Relaxed point defects in CoNiSi2 (P21)

Each is one defect in a periodic cell, named by the atoms that it adds and removes. Nearby atoms may have rearranged, and its site needn't be the most stable one. Unless it was free, the lattice is the bulk crystal's, which may come from another functional.

One Si vacancy (Co18Ni18Si35), relaxed in r2SCAN:
71
Lattice="0.0072 -8.8315 -4.4111 -4.4336 0 8.8216 -8.8385 4.4158 -0.0011" pbc="T T T"
Si -1.513 -8.153 -4.003
Co -5.086 -5.968 -3.941
Si -3.747 -7.299 -2.642
Ni -7.282 -5.071 -2.647
Ni -2.867 -5.021 -2.641
Si -8.137 -2.874 -2.637
Ni -1.558 -7.263 -1.764
Si -5.098 -5.092 -1.772
Si -0.665 -5.091 -1.772
Ni -5.985 -2.888 -1.764
Ni -1.572 -2.844 -1.756
Co -8.175 -3.774 -0.477
Co -3.762 -3.753 -0.465
Si -7.237 -1.493 -0.451
Si -3.003 -1.483 -0.462
Co -8.168 0.659 -0.472
Si -7.327 -5.961 -0.398
Si -2.903 -5.932 -0.414
Co -3.724 0.688 -0.438
Si -5.887 0.615 0.315
Si -10.343 -3.731 0.4
Si -5.937 -3.724 0.4
Si -1.521 -3.73 0.403
Co -5.088 -5.967 0.471
Co -0.681 -1.56 0.472
Co -9.475 -1.547 0.454
Co -5.069 -1.579 0.563
Si -3.757 -7.305 1.774
Ni -7.285 -5.081 1.757
Ni -2.855 -5.069 1.763
Si -8.155 -2.893 1.751
Si -3.734 -2.904 1.79
Ni -2.859 -0.65 1.765
Ni -7.264 -0.643 1.756
Si -8.163 1.513 1.757
Ni -5.998 -7.272 2.64
Si -9.513 -5.101 2.635
Si -5.102 -5.108 2.647
Ni -10.408 -2.864 2.623
Si -9.498 -0.695 2.628
Ni -5.987 1.553 2.629
Si -9.519 3.721 2.641
Ni -6.001 -2.869 2.668
Si -5.097 -0.687 2.657
Ni -10.39 1.537 2.68
Co -12.607 -3.76 3.945
Co -8.178 -3.77 3.923
Co -3.767 -3.772 3.94
Co -8.167 0.651 3.939
Co -3.752 0.659 3.941
Si -7.331 -5.941 4.014
Si -11.738 -1.532 4.023
Si -7.337 -1.53 4.016
Si -2.901 -1.539 4.011
Si -10.357 -3.721 4.824
Si -5.948 -3.734 4.827
Co -9.514 -1.582 4.78
Si -5.934 0.682 4.809
Co -5.102 -5.974 4.885
Co -5.073 -1.565 4.883
Si -10.32 0.616 4.89
Co -9.508 2.854 4.882
Si -8.239 -2.797 6.217
Ni -11.739 -0.645 6.168
Ni -7.252 -0.632 6.162
Si -8.244 1.44 6.219
Si -12.584 1.511 6.185
Ni -11.709 3.78 6.17
Si -5.11 -0.688 7.056
Ni -10.428 1.615 7.065
Si -11.767 2.893 8.426
